Relaxed structures: R3m NiS(11-20) on Im-3m Ra(100)

5 cells of NiS(11-20) on 3 of Ra(100), with [1-105] along [01-1]; the film is strained by +0.0% and −5.0% in the plane and +2.0% along its normal. The learned potential PET-MAD placed the film on the substrate, for up to three pairs of terminations. DFT then relaxed up to 6 Å on each side of the interface, with the rest of the substrate held and the rest of the film rigid, and the same atoms of each slab alone.

The interface (45 Ni, 15 Ra and 45 S atoms), relaxed in r2SCAN+rVV10:
105
Lattice="5.1969 5.1969 0 -10.3939 5.1969 0 0 0 40.32" pbc="T T F"
Ra 0.006 0.021 6.884
Ra -5.191 5.217 6.884
Ra 0.006 5.217 6.884
Ra -2.601 2.612 9.822
Ra 2.596 2.612 9.822
Ra -2.6 7.809 9.822
Ra 0 0 12.526
Ra -5.197 5.197 12.526
Ra 0 5.197 12.526
Ra -2.518 7.723 15.315
Ra -2.653 2.575 15.376
Ra 2.532 2.788 15.555
S 2.442 6.55 18.102
S -2.407 7.185 18.218
Ra -5.16 10.358 18.346
S 2.316 2.443 18.616
Ra -5.027 5.234 18.661
Ra -0.158 4.893 18.855
S -3.021 3.619 20.296
Ni 2.877 3.75 20.327
S -8.212 4.645 20.333
Ni -2.388 1.456 20.354
Ni -7.077 6.469 20.44
Ni -2.278 7.754 20.364
S -5.482 8.038 20.483
S -0.523 1.572 21.632
Ni -2.436 5.304 21.567
S -0.386 4.742 21.915
S -0.858 7.71 21.88
Ni -4.371 3.898 22.016
S 2.525 4.896 22.003
S -5.787 5.685 21.974
Ni 1.063 3.148 22.096
Ni -9.22 5.457 22.115
Ni 0.999 6.453 22.197
Ni -4.244 7.247 22.216
S -3.27 9.014 23.329
Ni 4.137 5.425 23.392
Ni -1 3.133 23.463
Ni -6.318 4.155 23.488
S -8.37 6.994 23.517
S -3.137 2.656 23.573
S -3.137 5.902 23.57
Ni -1.017 6.243 23.58
Ni -6.288 7.202 23.61
Ni -4.2 4.216 24.701
Ni -9.441 5.213 24.726
Ni 0.956 3.145 24.844
Ni 1.044 6.301 24.824
Ni -4.207 7.471 24.765
S -6 9.024 24.877
S -0.581 1.653 25.084
S -0.451 4.786 25.147
S -0.602 7.941 25.092
S -5.692 5.84 25.179
S 2.034 2.716 26.674
S -3.163 3.755 26.674
S -8.36 4.794 26.674
S 2.034 5.834 26.674
S -3.163 6.873 26.674
Ni -1.581 2.135 27.024
Ni 3.616 4.214 27.024
Ni -1.581 5.253 27.024
Ni -6.778 6.292 27.024
Ni -1.581 8.371 27.024
S -0.543 0.63 28.3
Ni -3.642 2.131 28.298
S -0.543 3.748 28.3
Ni 1.555 4.21 28.298
S -5.74 4.788 28.3
Ni -3.642 5.249 28.298
Ni -8.838 6.288 28.298
S -0.543 6.866 28.3
S -5.74 7.906 28.3
Ni -3.642 8.367 28.298
Ni -1.584 2.147 29.555
Ni 3.613 4.226 29.555
Ni -1.584 5.266 29.555
Ni -6.781 6.305 29.555
Ni -1.584 8.384 29.555
S 2.014 2.645 29.907
S -3.183 3.685 29.907
S -8.38 4.724 29.907
S 2.014 5.763 29.907
S -3.183 6.803 29.907
S -0.692 2.099 31.569
S -5.888 3.138 31.569
S -0.692 5.217 31.569
S -5.888 6.256 31.569
S -5.888 9.375 31.569
Ni 1.318 2.501 31.964
Ni -3.879 3.54 31.964
Ni -9.076 4.58 31.964
Ni 1.318 5.619 31.964
Ni -3.879 6.659 31.964
Ni -1.646 3.645 32.661
Ni -6.843 4.685 32.661
Ni 3.551 5.724 32.661
Ni -1.646 6.763 32.661
Ni -6.843 7.803 32.661
S -3.079 2.064 33.43
S 2.118 4.143 33.43
S -3.079 5.182 33.43
S -8.276 6.222 33.43
S -3.079 8.3 33.43

The strained slab of R3m NiS(11-20) alone (45 Ni and 45 S atoms), relaxed in r2SCAN+rVV10:
90
Lattice="5.1969 5.1969 0 -10.3939 5.1969 0 0 0 26.88" pbc="T T F"
S 1.925 3.431 6.781
S -3.272 4.47 6.781
S -8.469 5.51 6.781
S 1.925 6.549 6.781
S -3.272 7.588 6.781
Ni -2.036 2.945 7.598
Ni -7.232 3.984 7.599
Ni 3.161 5.023 7.599
Ni -2.036 6.063 7.599
Ni -7.233 7.102 7.599
S -0.633 1.487 8.506
S -0.633 4.605 8.506
S -5.83 5.644 8.506
S -0.633 7.723 8.506
S -5.83 8.762 8.506
Ni 1.047 3.218 8.844
Ni -4.15 4.258 8.844
Ni -9.347 5.297 8.844
Ni 1.047 6.337 8.844
Ni -4.15 7.376 8.844
S -3.141 2.757 10.117
S 2.056 4.836 10.117
S -3.141 5.875 10.117
S -8.338 6.914 10.117
S -3.141 8.993 10.117
Ni -1.046 3.113 10.188
Ni -6.243 4.152 10.188
Ni 4.15 5.192 10.188
Ni -1.046 6.231 10.188
Ni -6.243 7.271 10.188
Ni 1.025 3.172 11.406
Ni -4.172 4.211 11.406
Ni -9.369 5.251 11.406
Ni 1.025 6.29 11.406
Ni -4.172 7.33 11.406
S -0.566 1.659 11.767
S -0.566 4.777 11.767
S -5.763 5.816 11.767
S -0.566 7.895 11.767
S -5.763 8.934 11.767
S 2.026 2.712 13.334
S -3.171 3.751 13.334
S -8.368 4.791 13.334
S 2.026 5.83 13.334
S -3.171 6.869 13.334
Ni -1.589 2.131 13.684
Ni 3.608 4.21 13.684
Ni -1.589 5.249 13.684
Ni -6.786 6.289 13.684
Ni -1.589 8.367 13.684
S -0.55 0.626 14.961
Ni -3.649 2.127 14.958
S -0.55 3.745 14.961
Ni 1.548 4.206 14.958
S -5.747 4.784 14.961
Ni -3.649 5.245 14.958
Ni -8.846 6.285 14.958
S -0.55 6.863 14.961
S -5.747 7.902 14.961
Ni -3.649 8.363 14.958
Ni -1.592 2.144 16.215
Ni 3.605 4.223 16.215
Ni -1.592 5.262 16.215
Ni -6.789 6.301 16.215
Ni -1.592 8.38 16.215
S 2.006 2.642 16.567
S -3.191 3.681 16.567
S -8.388 4.72 16.567
S 2.006 5.76 16.567
S -3.191 6.799 16.567
S -0.699 2.095 18.23
S -5.896 3.135 18.23
S -0.699 5.213 18.23
S -5.896 6.253 18.23
S -5.896 9.371 18.23
Ni 1.31 2.497 18.624
Ni -3.887 3.537 18.624
Ni -9.084 4.576 18.624
Ni 1.31 5.615 18.624
Ni -3.887 6.655 18.624
Ni -1.653 3.642 19.322
Ni -6.851 4.681 19.322
Ni 3.543 5.72 19.322
Ni -1.653 6.76 19.322
Ni -6.851 7.799 19.322
S -3.087 2.06 20.09
S 2.11 4.139 20.09
S -3.087 5.178 20.09
S -8.284 6.218 20.09
S -3.087 8.297 20.09

The interface (45 Ni, 15 Ra and 45 S atoms), relaxed in r2SCAN+rVV10:
105
Lattice="5.1969 5.1969 0 -10.3939 5.1969 0 0 0 40.32" pbc="T T F"
Ra 0.006 0.021 7.28
Ra -5.191 5.217 7.28
Ra 0.006 5.217 7.28
Ra -2.601 2.612 10.218
Ra 2.596 2.612 10.218
Ra -2.6 7.809 10.218
Ra 0 0 12.921
Ra -5.197 5.197 12.921
Ra 0 5.197 12.921
Ra -2.735 2.481 15.204
Ra -7.598 7.428 15.694
Ra -2.598 7.659 15.851
Ra -0.024 4.43 17.963
S -2.545 2.332 18.136
Ra 4.772 5.136 18.301
S -2.147 6.708 18.783
S -7.68 7.628 18.801
Ra -4.735 4.501 18.897
S -8.61 4.328 20.171
S 1.453 5.509 20.313
Ni -2.175 1.837 20.357
Ni -7.216 6.068 20.531
Ni 3.001 3.95 20.597
Ni -2.054 5.456 20.577
Ni -1.957 7.927 20.716
S -1.012 3.592 20.843
S 4.161 5.632 21.582
S -6.189 7.676 21.576
S -6.043 4.543 21.765
Ni -9.342 5.714 21.866
Ni 0.869 4.046 22.001
Ni -4.136 8.215 21.954
S -1.024 6.521 22.106
Ni 1.079 6.783 22.093
Ni -3.98 4.922 22.226
Ni -1.588 4.328 22.849
Ni -7.255 6.03 23.066
Ni -2.022 1.643 23.186
S 1.317 2.273 23.195
Ni 3.071 3.576 23.167
Ni -2.054 8.017 23.227
S -3.514 3.24 23.404
S -3.784 6.684 23.388
S -8.716 4.475 23.555
S 1.73 5.305 23.603
S -0.981 4.278 24.982
S -6.198 5.369 25.037
S -0.99 1.178 25.071
S -1.011 7.436 25.088
S -6.235 8.456 25.051
Ni 0.58 2.708 25.399
Ni -4.617 3.747 25.399
Ni 0.58 5.826 25.399
Ni -4.617 6.865 25.399
Ni -4.617 9.984 25.399
S -3.579 2.243 26.676
Ni -1.481 2.704 26.673
Ni -6.678 3.743 26.673
S 1.618 4.321 26.676
Ni 3.716 4.783 26.673
S -3.579 5.361 26.676
Ni -1.481 5.822 26.673
S -8.776 6.4 26.676
Ni -6.678 6.861 26.673
S -3.579 8.479 26.676
Ni 0.58 2.709 27.951
Ni -4.616 3.749 27.951
Ni 0.58 5.828 27.951
Ni -4.616 6.867 27.951
Ni -4.617 9.985 27.951
S -1.002 1.212 28.301
S -1.002 4.33 28.301
S -6.199 5.37 28.301
S -1.002 7.448 28.301
S -6.199 8.488 28.301
S 1.579 2.237 29.905
S -3.617 3.277 29.905
S 1.579 5.355 29.905
S -3.617 6.395 29.905
S -3.617 9.513 29.905
Ni -2.037 1.669 30.185
Ni 3.159 3.748 30.185
Ni -2.037 4.787 30.185
Ni -7.234 5.827 30.185
Ni -2.037 7.906 30.185
Ni 1.133 3.73 31.508
Ni -4.064 4.77 31.508
Ni -9.261 5.809 31.508
Ni 1.133 6.848 31.508
Ni -4.064 7.888 31.508
S -0.959 3.393 31.582
S -6.156 4.433 31.582
S 4.238 5.472 31.582
S -0.959 6.511 31.582
S -6.156 7.551 31.582
Ni -2.024 1.81 32.682
Ni 3.173 3.889 32.682
Ni -2.024 4.928 32.682
Ni -7.221 5.968 32.682
Ni -2.024 8.047 32.682
S 1.692 2.297 33.246
S -3.505 3.336 33.246
S -8.702 4.376 33.246
S 1.692 5.415 33.246
S -3.505 6.455 33.246

The strained slab of R3m NiS(11-20) alone (45 Ni and 45 S atoms), relaxed in r2SCAN+rVV10:
90
Lattice="5.1969 5.1969 0 -10.3939 5.1969 0 0 0 26.88" pbc="T T F"
S 1.661 2.111 6.891
S -3.535 3.15 6.891
S 1.662 5.229 6.891
S -3.535 6.268 6.891
S -3.536 9.386 6.891
Ni -2.04 1.625 7.406
Ni 3.157 3.704 7.406
Ni -2.04 4.743 7.406
Ni -7.237 5.783 7.406
Ni -2.04 7.862 7.406
S -0.957 3.225 8.503
S -6.154 4.265 8.503
S 4.24 5.304 8.503
S -0.956 6.344 8.502
S -6.154 7.383 8.503
Ni 1.139 3.586 8.643
Ni -4.057 4.625 8.643
Ni -9.255 5.665 8.644
Ni 1.139 6.704 8.643
Ni -4.058 7.743 8.643
Ni -2.022 1.502 9.925
Ni 3.175 3.581 9.925
Ni -2.022 4.621 9.925
Ni -7.218 5.66 9.925
Ni -2.022 7.739 9.925
S 1.597 2.069 10.215
S -3.6 3.108 10.215
S 1.597 5.187 10.215
S -3.6 6.226 10.215
S -3.6 9.344 10.215
S -0.993 1.013 11.826
S -0.993 4.131 11.826
S -6.19 5.17 11.826
S -0.993 7.249 11.826
S -6.19 8.288 11.826
Ni 0.603 2.523 12.163
Ni -4.594 3.563 12.163
Ni 0.603 5.641 12.163
Ni -4.594 6.681 12.163
Ni -4.594 9.799 12.163
S -3.556 2.058 13.439
Ni -1.458 2.519 13.437
Ni -6.655 3.559 13.437
S 1.641 4.137 13.439
Ni 3.739 4.598 13.437
S -3.556 5.176 13.439
Ni -1.458 5.637 13.437
S -8.753 6.215 13.439
Ni -6.655 6.677 13.437
S -3.556 8.294 13.439
Ni 0.603 2.525 14.715
Ni -4.594 3.564 14.715
Ni 0.603 5.643 14.715
Ni -4.594 6.682 14.715
Ni -4.594 9.8 14.715
S -0.979 1.027 15.065
S -0.979 4.146 15.065
S -6.176 5.185 15.065
S -0.979 7.264 15.065
S -6.176 8.303 15.065
S 1.602 2.053 16.669
S -3.595 3.092 16.669
S 1.602 5.171 16.669
S -3.595 6.21 16.669
S -3.595 9.328 16.669
Ni -2.014 1.485 16.948
Ni 3.182 3.563 16.948
Ni -2.014 4.603 16.948
Ni -7.212 5.642 16.948
Ni -2.014 7.721 16.948
S -0.936 3.209 18.346
Ni 1.156 3.546 18.272
S -6.133 4.248 18.346
Ni -4.041 4.585 18.272
S 4.261 5.287 18.346
Ni -9.238 5.624 18.272
S -0.936 6.327 18.346
Ni 1.156 6.664 18.272
S -6.133 7.366 18.346
Ni -4.041 7.703 18.272
Ni -2.001 1.626 19.446
Ni 3.196 3.704 19.446
Ni -2.001 4.744 19.446
Ni -7.198 5.783 19.446
Ni -2.001 7.862 19.446
S 1.715 2.112 20.009
S -3.482 3.152 20.009
S 1.715 5.23 20.009
S -3.482 6.27 20.009
S -3.482 9.388 20.009

The interface (45 Ni, 15 Ra and 45 S atoms), relaxed in r2SCAN+rVV10:
105
Lattice="5.1969 5.1969 0 -10.3939 5.1969 0 0 0 40.32" pbc="T T F"
Ra 0.006 0.021 7.417
Ra -5.191 5.217 7.417
Ra 0.006 5.217 7.417
Ra -2.601 2.612 10.355
Ra 2.596 2.612 10.355
Ra -2.6 7.809 10.355
Ra 0 0 13.059
Ra -5.197 5.197 13.059
Ra 0 5.197 13.059
Ra -2.37 2.599 15.663
S -6.997 5.043 15.733
Ra 2.759 2.812 15.765
Ra -2.936 7.488 16.282
Ra -10.094 5.469 18.357
Ra -5.221 4.431 18.458
Ra 0.361 5.239 18.621
S -2.219 2.316 18.711
S 2.933 3.409 18.829
S -2.901 8.439 19.39
S -2.67 5.183 20.014
Ni -6.64 7.153 20.206
Ni -0.701 2.597 20.293
Ni -4.039 6.813 20.571
Ni -3.002 3.007 20.868
Ni 3.174 4.282 20.993
Ni -6.758 3.491 21.16
Ni -8.905 4.551 21.226
S -5.74 5.553 21.284
S 0.207 7.598 21.29
Ni 1.576 2.433 21.355
S 0.059 0.951 21.472
S 0.115 4.116 21.549
Ni -1.236 5.964 21.469
S -5.342 8.395 21.47
Ni 1.36 5.824 21.588
S -2.405 2.913 23.033
S -7.772 3.997 23.105
S 2.754 5.041 23.059
S -2.634 6.041 23.172
S -7.82 7.147 23.227
Ni -0.879 7.636 23.422
Ni -0.877 1.361 23.516
Ni -0.887 4.523 23.52
Ni -6.187 5.621 23.507
Ni -6.119 8.612 23.52
S -5.075 4.079 24.664
Ni -2.974 4.453 24.736
Ni 2.236 6.601 24.743
Ni -2.954 7.611 24.739
S 0.129 3.021 24.768
Ni 2.217 3.49 24.79
Ni -8.199 5.536 24.801
S 0.149 6.161 24.751
S -5.061 7.16 24.789
S -5.07 10.271 24.77
Ni -0.91 1.401 26.032
Ni -0.91 4.52 26.032
Ni -6.106 5.559 26.032
Ni -0.91 7.638 26.032
Ni -6.106 8.677 26.032
S -2.492 3.022 26.381
S -7.689 4.061 26.381
S 2.705 5.101 26.381
S -2.492 6.14 26.381
S -7.689 7.18 26.381
S 0.106 0.941 27.96
S 0.106 4.059 27.96
S -5.091 5.099 27.96
S 0.106 7.177 27.96
S -5.091 8.217 27.96
Ni 1.68 2.468 28.317
Ni -3.517 3.507 28.317
Ni -8.714 4.546 28.317
Ni 1.68 5.586 28.317
Ni -3.517 6.625 28.317
S -2.479 2.022 29.55
Ni -0.367 2.355 29.59
Ni -5.564 3.394 29.59
S 2.717 4.101 29.55
S -2.479 5.14 29.55
Ni -0.367 5.473 29.59
S -7.676 6.18 29.55
Ni -5.564 6.513 29.59
S -2.48 8.258 29.55
Ni -5.564 9.631 29.59
Ni 1.744 2.491 30.896
Ni -3.453 3.531 30.896
Ni -8.65 4.57 30.896
Ni 1.744 5.61 30.896
Ni -3.453 6.649 30.896
S 0.06 0.749 31.255
S 0.06 3.868 31.255
S -5.137 4.907 31.255
S 0.06 6.986 31.255
S -5.137 8.025 31.255
Ni -1.256 2.246 32.209
Ni -6.453 3.285 32.209
Ni 3.941 4.325 32.209
Ni -1.256 5.364 32.209
Ni -6.453 6.403 32.209
S 2.668 2.735 32.921
S -2.529 3.774 32.921
S -7.726 4.814 32.921
S 2.668 5.853 32.921
S -2.529 6.892 32.921

The strained slab of R3m NiS(11-20) alone (45 Ni and 45 S atoms), relaxed in r2SCAN+rVV10:
90
Lattice="5.1969 5.1969 0 -10.3939 5.1969 0 0 0 26.88" pbc="T T F"
S 3.03 3.429 6.721
S -2.202 4.249 6.775
S -7.556 5.579 6.894
S -2.381 7.369 7.013
S 2.622 6.455 7.135
Ni 4.337 5.019 7.649
Ni -0.918 5.857 7.585
Ni -6.051 7.066 7.564
Ni -0.876 2.632 7.654
Ni -6.527 3.862 7.922
Ni 2.055 2.09 8.262
Ni -3.178 3.019 8.31
Ni 2.111 4.656 8.345
Ni -3.141 5.614 8.304
Ni -8.797 4.736 8.506
S 0.062 4.324 8.71
S -5.216 5.455 8.702
S -0.016 7.552 8.654
S -5.184 8.594 8.811
S 0.193 1.234 8.877
S -2.481 2.928 10.394
S -7.715 4.051 10.357
S 2.699 5.008 10.424
S -2.49 6.024 10.363
S -7.652 7.15 10.407
Ni -0.886 4.514 10.735
Ni -6.089 5.605 10.748
Ni -0.916 7.656 10.695
Ni -0.887 1.407 10.773
Ni -6.097 8.713 10.798
S 0.148 3.037 12.03
Ni 2.23 3.471 12.028
S -5.056 4.074 11.961
Ni -2.958 4.494 11.994
Ni -8.154 5.554 12.009
S 0.136 6.168 11.969
Ni 2.226 6.575 11.988
S -5.035 7.188 12.01
Ni -2.953 7.606 11.973
S -5.04 10.304 12.035
Ni -0.899 1.403 13.279
Ni -0.899 4.521 13.279
Ni -6.096 5.56 13.279
Ni -0.899 7.639 13.279
Ni -6.096 8.678 13.279
S -2.482 3.023 13.629
S -7.678 4.063 13.629
S 2.715 5.102 13.629
S -2.482 6.141 13.629
S -7.678 7.181 13.629
S 0.116 0.942 15.208
S 0.116 4.061 15.208
S -5.081 5.1 15.208
S 0.116 7.179 15.208
S -5.081 8.218 15.208
Ni 1.69 2.469 15.564
Ni -3.506 3.508 15.564
Ni -8.703 4.548 15.564
Ni 1.69 5.587 15.564
Ni -3.506 6.626 15.564
S -2.469 2.023 16.798
Ni -0.357 2.356 16.838
Ni -5.554 3.395 16.838
S 2.728 4.102 16.798
S -2.469 5.141 16.798
Ni -0.357 5.474 16.838
S -7.666 6.181 16.798
Ni -5.554 6.514 16.838
S -2.469 8.26 16.798
Ni -5.554 9.632 16.838
Ni 1.754 2.493 18.144
Ni -3.443 3.532 18.144
Ni -8.639 4.571 18.144
Ni 1.754 5.611 18.144
Ni -3.443 6.65 18.144
S 0.07 0.75 18.503
S 0.07 3.869 18.503
S -5.127 4.908 18.503
S 0.07 6.987 18.503
S -5.127 8.026 18.503
Ni -1.245 2.247 19.457
Ni -6.442 3.286 19.457
Ni 3.951 4.326 19.457
Ni -1.245 5.365 19.457
Ni -6.442 6.405 19.457
S 2.679 2.736 20.169
S -2.518 3.775 20.169
S -7.715 4.815 20.169
S 2.679 5.854 20.169
S -2.518 6.894 20.169
